Relaxed crystal structures

Li2CdAl (F-43m), relaxed in r2SCAN:
{"group": "F-43m", "cell": {"a": 6.471}, "sites": [["Al", "4a", 0, 0, 0], ["Cd", "4c", 0.25, 0.25, 0.25], ["Li", "4b", 0.5, 0.5, 0.5], ["Li", "4d", 0.75, 0.75, 0.75]]}

Li2TlAl (F-43m), relaxed in r2SCAN:
{"group": "F-43m", "cell": {"a": 6.599}, "sites": [["Al", "4a", 0, 0, 0], ["Tl", "4c", 0.25, 0.25, 0.25], ["Li", "4b", 0.5, 0.5, 0.5], ["Li", "4d", 0.75, 0.75, 0.75]]}

Li2InAl (Pmma), relaxed in r2SCAN:
{"group": "Pmma", "cell": {"a": 4.639, "b": 4.639, "c": 6.601}, "sites": [["Li", "2e", 0.25, 0, 0.1188], ["Li", "2f", 0.25, 0.5, 0.3686], ["In", "2e", 0.25, 0, 0.6377], ["Al", "2f", 0.25, 0.5, 0.8866]]}

Li2InAl (R-3m), relaxed in r2SCAN:
{"group": "R-3m", "cell": {"a": 4.662, "c": 22.702}, "sites": [["Li", "6c", 0, 0, 0.0633], ["Al", "6c", 0, 0, 0.1842], ["In", "6c", 0, 0, 0.309], ["Li", "6c", 0, 0, 0.4386]]}
